Relaxed crystal structures

RbLaTa2O7 (P4/mmm), relaxed in r2SCANh:
{"group": "P4/mmm", "cell": {"a": 3.869, "c": 11.219}, "sites": [["Rb", "1a", 0, 0, 0], ["La", "1b", 0, 0, 0.5], ["Ta", "2h", 0.5, 0.5, 0.2964], ["O", "1d", 0.5, 0.5, 0.5], ["O", "2h", 0.5, 0.5, 0.138], ["O", "4i", 0, 0.5, 0.3348]]}

Rb4La4Ta7ReO28 (Cm), relaxed in r2SCANh:
{"group": "Cm", "cell": {"a": 11.011, "b": 10.96, "c": 11.084, "beta": 89.43}, "sites": [["Rb", "2a", 0.25, 0, 0], ["Rb", "2a", 0.7404, 0, -0.0008], ["Rb", "4b", -0.0007, 0.2569, 0.0057], ["La", "2a", 0.2513, 0, 0.4994], ["La", "2a", 0.7497, 0, 0.4996], ["La", "4b", 0.9896, 0.2523, 0.5], ["Re", "2a", -0.0007, 0, 0.3109], ["Ta", "2a", 0.498, 0, 0.2979], ["Ta", "4b", 0.2459, 0.2512, 0.2995], ["Ta", "2a", -0.003, 0, 0.7105], ["Ta", "2a", 0.4951, 0, 0.7064], ["Ta", "4b", 0.2429, 0.251, 0.705], ["O", "2a", 0.9764, 0, 0.4934], ["O", "2a", 0.4709, 0, 0.5039], ["O", "4b", 0.2703, 0.2514, 0.5038], ["O", "2a", 0.0245, 0, 0.1595], ["O", "2a", 0.5151, 0, 0.1382], ["O", "4b", 0.231, 0.2482, 0.1399], ["O", "2a", 0.0098, 0, 0.8695], ["O", "2a", 0.5105, 0, 0.8659], ["O", "4b", 0.2247, 0.2531, 0.8644], ["O", "4b", 0.1238, 0.128, 0.3541], ["O", "4b", 0.6206, 0.1238, 0.3508], ["O", "4b", 0.3727, 0.1249, 0.3229], ["O", "4b", 0.8699, 0.1242, 0.3227], ["O", "4b", 0.1191, 0.1247, 0.6561], ["O", "4b", 0.6196, 0.1244, 0.6544], ["O", "4b", 0.3695, 0.1256, 0.6853], ["O", "4b", 0.8707, 0.1231, 0.6814]]}

Rb4La4Ta7TcO28 (Cm), relaxed in r2SCANh:
{"group": "Cm", "cell": {"a": 11.003, "b": 10.958, "c": 11.074, "beta": 89.61}, "sites": [["Rb", "2a", 0.25, 0, 0], ["Rb", "2a", 0.737, 0, 0.0012], ["Rb", "4b", -0.0032, 0.2581, 0.0047], ["La", "2a", 0.2475, 0, 0.5012], ["La", "2a", 0.7486, 0, 0.5011], ["La", "4b", 0.9872, 0.2513, 0.5018], ["Tc", "2a", -0.0044, 0, 0.3121], ["Ta", "2a", 0.4946, 0, 0.2998], ["Ta", "4b", 0.2422, 0.2511, 0.3011], ["Ta", "2a", -0.0047, 0, 0.7129], ["Ta", "2a", 0.4932, 0, 0.7076], ["Ta", "4b", 0.2411, 0.2512, 0.7071], ["O", "2a", 0.9743, 0, 0.4965], ["O", "2a", 0.4673, 0, 0.5053], ["O", "4b", 0.2682, 0.2518, 0.5057], ["O", "2a", 0.0266, 0, 0.1646], ["O", "2a", 0.5114, 0, 0.14], ["O", "4b", 0.2262, 0.2481, 0.1414], ["O", "2a", 0.0085, 0, 0.8724], ["O", "2a", 0.5093, 0, 0.8674], ["O", "4b", 0.2236, 0.2536, 0.8667], ["O", "4b", 0.1205, 0.1288, 0.357], ["O", "4b", 0.6176, 0.1237, 0.3525], ["O", "4b", 0.3693, 0.1251, 0.3238], ["O", "4b", 0.8666, 0.1237, 0.3244], ["O", "4b", 0.1173, 0.1247, 0.6587], ["O", "4b", 0.6176, 0.1244, 0.656], ["O", "4b", 0.3675, 0.1258, 0.6877], ["O", "4b", 0.869, 0.1231, 0.6841]]}

Rb4La4HfOsTa6O28 (Cm), relaxed in r2SCANh:
{"group": "Cm", "cell": {"a": 10.998, "b": 10.963, "c": 11.142, "beta": 89.17}, "sites": [["Rb", "2a", 0.25, 0, 0], ["Rb", "2a", 0.7358, 0, 0.0005], ["Rb", "4b", -0.0037, 0.2514, 0.0093], ["La", "2a", 0.2483, 0, 0.5077], ["La", "2a", 0.7419, 0, 0.5101], ["La", "4b", 0.9875, 0.2537, 0.5095], ["Os", "2a", -0.0062, 0, 0.3182], ["Ta", "2a", 0.4949, 0, 0.3026], ["Ta", "4b", 0.242, 0.2504, 0.3045], ["Hf", "2a", -0.004, 0, 0.7278], ["Ta", "2a", 0.4898, 0, 0.7121], ["Ta", "4b", 0.24, 0.2524, 0.7101], ["O", "2a", 0.9721, 0, 0.486], ["O", "2a", 0.4709, 0, 0.5084], ["O", "4b", 0.2694, 0.2592, 0.5026], ["O", "2a", 0.0475, 0, 0.1755], ["O", "2a", 0.5121, 0, 0.144], ["O", "4b", 0.2238, 0.2417, 0.1464], ["O", "2a", 0.0029, 0, 0.8935], ["O", "2a", 0.5016, 0, 0.8709], ["O", "4b", 0.2231, 0.2537, 0.8687], ["O", "4b", 0.1186, 0.1287, 0.3625], ["O", "4b", 0.6181, 0.1235, 0.3542], ["O", "4b", 0.369, 0.125, 0.3291], ["O", "4b", 0.8688, 0.1213, 0.3118], ["O", "4b", 0.1196, 0.1279, 0.6552], ["O", "4b", 0.615, 0.1235, 0.6609], ["O", "4b", 0.3655, 0.1253, 0.6857], ["O", "4b", 0.8656, 0.1248, 0.6805]]}

Rb4La4Ta6ReSbO28 (Cm), relaxed in r2SCANh:
{"group": "Cm", "cell": {"a": 11.014, "b": 10.973, "c": 11.065, "beta": 89.67}, "sites": [["Rb", "2a", 0.25, 0, 0], ["Rb", "2a", 0.7313, 0, -0.0032], ["Rb", "4b", -0.0058, 0.258, 0.0023], ["La", "2a", 0.2453, 0, 0.5051], ["La", "2a", 0.7456, 0, 0.5037], ["La", "4b", 0.9855, 0.2499, 0.5047], ["Re", "2a", -0.0046, 0, 0.3138], ["Ta", "2a", 0.4937, 0, 0.2999], ["Ta", "4b", 0.2419, 0.251, 0.3047], ["Ta", "2a", -0.0063, 0, 0.7151], ["Sb", "2a", 0.4917, 0, 0.7035], ["Ta", "4b", 0.24, 0.2508, 0.7096], ["O", "2a", 0.9725, 0, 0.4977], ["O", "2a", 0.4735, 0, 0.5191], ["O", "4b", 0.2645, 0.256, 0.5072], ["O", "2a", 0.0223, 0, 0.1629], ["O", "2a", 0.5048, 0, 0.1406], ["O", "4b", 0.2282, 0.2448, 0.145], ["O", "2a", 0.0074, 0, 0.8743], ["O", "2a", 0.5029, 0, 0.8701], ["O", "4b", 0.2246, 0.2519, 0.8692], ["O", "4b", 0.1196, 0.1278, 0.3592], ["O", "4b", 0.6154, 0.1234, 0.3523], ["O", "4b", 0.3688, 0.1233, 0.3341], ["O", "4b", 0.8665, 0.1244, 0.3254], ["O", "4b", 0.1155, 0.1245, 0.66], ["O", "4b", 0.6167, 0.1255, 0.659], ["O", "4b", 0.3641, 0.1261, 0.6833], ["O", "4b", 0.8678, 0.1231, 0.6865]]}

Rb3La3Ta5ReO21 (P1), relaxed in r2SCANh:
{"group": "P1", "cell": {"a": 7.795, "b": 12.279, "c": 11.067, "alpha": 89.16, "beta": 87.25, "gamma": 71.51}, "sites": [["Rb", "1a", 0.1667, 0.1667, 0], ["Rb", "1a", 0.6802, 0.1653, 0.0394], ["Rb", "1a", 0.0006, 0.5027, 0.0393], ["Rb", "1a", 0.4957, 0.5038, 0.0024], ["Rb", "1a", 0.8197, 0.829, -0.0006], ["Rb", "1a", 0.3448, 0.8307, 0.04], ["La", "1a", 0.1782, 0.162, 0.5202], ["La", "1a", 0.662, 0.1625, 0.5206], ["La", "1a", 0.9897, 0.4974, 0.5199], ["La", "1a", 0.5115, 0.4971, 0.5206], ["La", "1a", 0.8428, 0.8281, 0.5193], ["La", "1a", 0.3304, 0.8275, 0.5189], ["Re", "1a", 0.0156, -0.0017, 0.3289], ["Ta", "1a", 0.5171, -0.0039, 0.3189], ["Ta", "1a", 0.8507, 0.3269, 0.3185], ["Ta", "1a", 0.3467, 0.3338, 0.3125], ["Ta", "1a", 0.6818, 0.6642, 0.3155], ["Ta", "1a", 0.1816, 0.6645, 0.3157], ["Ta", "1a", -0.0115, -0.0019, 0.7276], ["Ta", "1a", 0.4879, -0.0022, 0.7223], ["Ta", "1a", 0.8219, 0.3285, 0.7225], ["Re", "1a", 0.3203, 0.3321, 0.7111], ["Ta", "1a", 0.6533, 0.666, 0.724], ["Ta", "1a", 0.1558, 0.6611, 0.7214], ["O", "1a", 1.0131, 0.9748, 0.5097], ["O", "1a", 0.4908, 0.0244, 0.5218], ["O", "1a", 0.8182, 0.3577, 0.5195], ["O", "1a", 0.3471, 0.3097, 0.5306], ["O", "1a", 0.6806, 0.6375, 0.5195], ["O", "1a", 0.1549, 0.692, 0.5181], ["O", "1a", 0.0162, 0.0238, 0.1775], ["O", "1a", 0.5328, 0.9847, 0.1586], ["O", "1a", 0.8771, 0.3042, 0.1596], ["O", "1a", 0.3473, 0.3467, 0.1528], ["O", "1a", 0.6825, 0.683, 0.156], ["O", "1a", 0.2025, 0.6453, 0.1562], ["O", "1a", -0.0264, 0.0137, 0.887], ["O", "1a", 0.4827, 0.9794, 0.882], ["O", "1a", 0.8221, 0.3117, 0.8824], ["O", "1a", 0.2951, 0.3564, 0.8629], ["O", "1a", 0.6328, 0.6845, 0.8834], ["O", "1a", 0.1518, 0.6436, 0.8808], ["O", "1a", 0.267, -0.0028, 0.3593], ["O", "1a", 0.9245, 0.1661, 0.3791], ["O", "1a", 0.5923, 0.3343, 0.3536], ["O", "1a", 0.2586, 0.4967, 0.3726], ["O", "1a", 0.9288, 0.6637, 0.3553], ["O", "1a", 0.5939, 0.829, 0.373], ["O", "1a", 0.7626, -0.0059, 0.3567], ["O", "1a", 0.4339, 0.1674, 0.3356], ["O", "1a", 0.0992, 0.3294, 0.3587], ["O", "1a", 0.7735, 0.4958, 0.3257], ["O", "1a", 0.4336, 0.6585, 0.3547], ["O", "1a", 0.1043, 0.8297, 0.3258], ["O", "1a", 0.2405, -0.0072, 0.6814], ["O", "1a", 0.9128, 0.1605, 0.6665], ["O", "1a", 0.5785, 0.3265, 0.6847], ["O", "1a", 0.2422, 0.5006, 0.6629], ["O", "1a", 0.9054, 0.6651, 0.6838], ["O", "1a", 0.5773, 0.8311, 0.665], ["O", "1a", 0.744, -0.0033, 0.685], ["O", "1a", 0.4005, 0.1633, 0.7125], ["O", "1a", 0.0703, 0.3304, 0.6805], ["O", "1a", 0.7333, 0.4985, 0.7129], ["O", "1a", 0.4053, 0.6682, 0.6847], ["O", "1a", 0.0671, 0.8317, 0.7069]]}

Rb4La4Ta7ReO28 (P1), relaxed in r2SCANh:
{"group": "P1", "cell": {"a": 7.787, "b": 7.758, "c": 11.109, "alpha": 89.95, "beta": 87.03, "gamma": 90}, "sites": [["Rb", "1a", 0.245, 0.25, 0.98], ["Rb", "1a", 0.7501, 0.2518, 0.0185], ["Rb", "1a", 0.2503, 0.7404, 0.0195], ["Rb", "1a", 0.7246, 0.7417, 0.9765], ["La", "1a", 0.2542, 0.2426, 0.4963], ["La", "1a", 0.7333, 0.243, 0.4949], ["La", "1a", 0.2355, 0.7404, 0.4956], ["La", "1a", 0.7498, 0.7408, 0.4961], ["Re", "1a", 0.0075, -0.0041, 0.3071], ["Ta", "1a", 0.508, 0.989, 0.2956], ["Ta", "1a", 0.0075, 0.4924, 0.296], ["Ta", "1a", 0.5071, 0.4941, 0.2942], ["Ta", "1a", 0.9774, -0.0021, 0.7059], ["Ta", "1a", 0.4767, 0.9906, 0.701], ["Ta", "1a", 0.9772, 0.4928, 0.701], ["Ta", "1a", 0.4769, 0.4949, 0.7019], ["O", "1a", -0.0089, 0.9613, 0.4893], ["O", "1a", 0.4938, 0.0335, 0.5006], ["O", "1a", -0.0093, 0.5364, 0.4994], ["O", "1a", 0.4924, 0.4521, 0.5003], ["O", "1a", 0.0192, 0.0322, 0.1562], ["O", "1a", 0.5174, 0.9661, 0.1363], ["O", "1a", 0.0206, 0.4615, 0.1373], ["O", "1a", 0.5166, 0.5204, 0.1352], ["O", "1a", 0.9706, 0.0215, 0.8644], ["O", "1a", 0.4627, 0.9604, 0.8595], ["O", "1a", 0.967, 0.4693, 0.8601], ["O", "1a", 0.4658, 0.5238, 0.8607], ["O", "1a", 0.2581, -0.0048, 0.3377], ["O", "1a", 0.7517, 0.9846, 0.3352], ["O", "1a", 0.2564, 0.4876, 0.3359], ["O", "1a", 0.753, 0.4979, 0.3342], ["O", "1a", -0.0011, 0.2485, 0.3566], ["O", "1a", 0.499, 0.7402, 0.3534], ["O", "1a", 0.5146, 0.2431, 0.3077], ["O", "1a", 0.0146, 0.7423, 0.3075], ["O", "1a", 0.2268, 0.9812, 0.6612], ["O", "1a", 0.7304, 0.0056, 0.6656], ["O", "1a", 0.2286, 0.5065, 0.6633], ["O", "1a", 0.7287, 0.4821, 0.6645], ["O", "1a", 0.9898, 0.2435, 0.6465], ["O", "1a", 0.4893, 0.743, 0.6438], ["O", "1a", 0.4572, 0.2429, 0.6941], ["O", "1a", 0.9605, 0.7472, 0.6876]]}

Rb3La3Ta4NbReO21 (P1), relaxed in r2SCANh:
{"group": "P1", "cell": {"a": 7.798, "b": 12.279, "c": 11.069, "alpha": 89.05, "beta": 86.94, "gamma": 71.5}, "sites": [["Rb", "1a", 0.1667, 0.1667, 0], ["Rb", "1a", 0.6815, 0.1652, 0.0452], ["Rb", "1a", -0.0083, 0.5029, 0.04], ["Rb", "1a", 0.4875, 0.5044, -0.0018], ["Rb", "1a", 0.816, 0.8278, -0.0008], ["Rb", "1a", 0.3451, 0.8297, 0.0456], ["La", "1a", 0.1752, 0.1616, 0.5217], ["La", "1a", 0.6596, 0.1623, 0.5221], ["La", "1a", 0.9868, 0.4966, 0.521], ["La", "1a", 0.5078, 0.4964, 0.5217], ["La", "1a", 0.8403, 0.8283, 0.5209], ["La", "1a", 0.3273, 0.8273, 0.5204], ["Re", "1a", 0.0144, -0.0022, 0.33], ["Ta", "1a", 0.5159, -0.0042, 0.3202], ["Ta", "1a", 0.8495, 0.3266, 0.3199], ["Nb", "1a", 0.3451, 0.3333, 0.3126], ["Ta", "1a", 0.6804, 0.6639, 0.3174], ["Ta", "1a", 0.1801, 0.6639, 0.317], ["Nb", "1a", -0.0158, -0.0022, 0.7301], ["Ta", "1a", 0.4836, -0.0027, 0.7238], ["Ta", "1a", 0.8175, 0.3279, 0.7242], ["Re", "1a", 0.3158, 0.3314, 0.7127], ["Ta", "1a", 0.649, 0.6655, 0.725], ["Ta", "1a", 0.1512, 0.6607, 0.7225], ["O", "1a", 1.011, 0.9739, 0.5095], ["O", "1a", 0.4875, 0.025, 0.523], ["O", "1a", 0.814, 0.3573, 0.521], ["O", "1a", 0.3456, 0.3084, 0.5335], ["O", "1a", 0.6766, 0.6366, 0.5209], ["O", "1a", 0.1528, 0.6923, 0.5196], ["O", "1a", 0.0159, 0.0236, 0.1783], ["O", "1a", 0.5332, 0.9843, 0.1598], ["O", "1a", 0.8788, 0.3035, 0.1609], ["O", "1a", 0.3453, 0.3464, 0.1548], ["O", "1a", 0.6823, 0.6835, 0.1579], ["O", "1a", 0.2017, 0.6432, 0.1577], ["O", "1a", -0.0316, 0.0138, 0.8877], ["O", "1a", 0.4776, 0.9775, 0.8834], ["O", "1a", 0.8182, 0.3106, 0.8841], ["O", "1a", 0.2883, 0.3568, 0.8646], ["O", "1a", 0.6286, 0.684, 0.8846], ["O", "1a", 0.1449, 0.643, 0.882], ["O", "1a", 0.2654, -0.0027, 0.3599], ["O", "1a", 0.9223, 0.1656, 0.3801], ["O", "1a", 0.5907, 0.3346, 0.3542], ["O", "1a", 0.2559, 0.4964, 0.3749], ["O", "1a", 0.9268, 0.664, 0.3577], ["O", "1a", 0.5917, 0.8288, 0.3749], ["O", "1a", 0.7613, -0.0065, 0.3575], ["O", "1a", 0.4333, 0.1672, 0.336], ["O", "1a", 0.0975, 0.3286, 0.3614], ["O", "1a", 0.774, 0.4956, 0.3266], ["O", "1a", 0.4322, 0.6576, 0.3555], ["O", "1a", 0.1041, 0.8292, 0.3255], ["O", "1a", 0.2369, -0.0081, 0.6823], ["O", "1a", 0.9093, 0.1604, 0.6674], ["O", "1a", 0.5745, 0.3257, 0.6876], ["O", "1a", 0.2386, 0.5001, 0.6642], ["O", "1a", 0.9014, 0.6644, 0.6841], ["O", "1a", 0.574, 0.8306, 0.6659], ["O", "1a", 0.7393, -0.0031, 0.6861], ["O", "1a", 0.3949, 0.1628, 0.716], ["O", "1a", 0.0659, 0.3303, 0.6815], ["O", "1a", 0.7284, 0.498, 0.7148], ["O", "1a", 0.4007, 0.6683, 0.687], ["O", "1a", 0.0613, 0.8315, 0.7087]]}

Rb4La4Ta6ReSbO28 (P1), relaxed in r2SCANh:
{"group": "P1", "cell": {"a": 7.779, "b": 7.758, "c": 11.076, "alpha": 90.02, "beta": 88.93, "gamma": 89.98}, "sites": [["Rb", "1a", 0.248, 0.253, 0.976], ["Rb", "1a", 0.7366, 0.254, -0.0133], ["Rb", "1a", 0.2498, 0.7349, -0.013], ["Rb", "1a", 0.7272, 0.7377, 0.9739], ["La", "1a", 0.2512, 0.2387, 0.4874], ["La", "1a", 0.7351, 0.2387, 0.486], ["La", "1a", 0.2353, 0.7407, 0.4855], ["La", "1a", 0.7508, 0.741, 0.4863], ["Re", "1a", -0.0022, -0.0047, 0.2953], ["Ta", "1a", 0.4978, 0.9895, 0.2863], ["Ta", "1a", -0.0023, 0.4919, 0.2866], ["Ta", "1a", 0.4974, 0.494, 0.2815], ["Ta", "1a", 0.9859, -0.0038, 0.6971], ["Ta", "1a", 0.4854, 0.991, 0.6921], ["Ta", "1a", 0.9855, 0.4925, 0.6919], ["Sb", "1a", 0.4857, 0.4939, 0.6858], ["O", "1a", -0.0099, 0.9639, 0.4799], ["O", "1a", 0.4923, 0.0247, 0.4902], ["O", "1a", -0.0081, 0.5344, 0.4891], ["O", "1a", 0.4891, 0.4609, 0.5021], ["O", "1a", 0.0008, 0.0302, 0.1445], ["O", "1a", 0.5002, 0.9746, 0.1264], ["O", "1a", 0.0018, 0.4635, 0.1276], ["O", "1a", 0.5004, 0.5118, 0.1227], ["O", "1a", 0.9857, 0.0176, 0.856], ["O", "1a", 0.4819, 0.9656, 0.8512], ["O", "1a", 0.9829, 0.4729, 0.8513], ["O", "1a", 0.4856, 0.5144, 0.8519], ["O", "1a", 0.2492, -0.0049, 0.3267], ["O", "1a", 0.7437, 0.9845, 0.3249], ["O", "1a", 0.25, 0.4864, 0.3262], ["O", "1a", 0.7431, 0.4964, 0.3263], ["O", "1a", -0.0079, 0.2475, 0.3458], ["O", "1a", 0.4918, 0.7387, 0.3393], ["O", "1a", 0.5035, 0.245, 0.3079], ["O", "1a", 0.0037, 0.742, 0.2995], ["O", "1a", 0.2332, 0.9755, 0.6531], ["O", "1a", 0.7377, 0.0089, 0.6558], ["O", "1a", 0.2337, 0.5101, 0.6535], ["O", "1a", 0.7383, 0.4752, 0.6515], ["O", "1a", 0.9995, 0.2421, 0.6384], ["O", "1a", 0.4996, 0.7435, 0.6354], ["O", "1a", 0.461, 0.2396, 0.6776], ["O", "1a", 0.964, 0.7465, 0.6764]]}
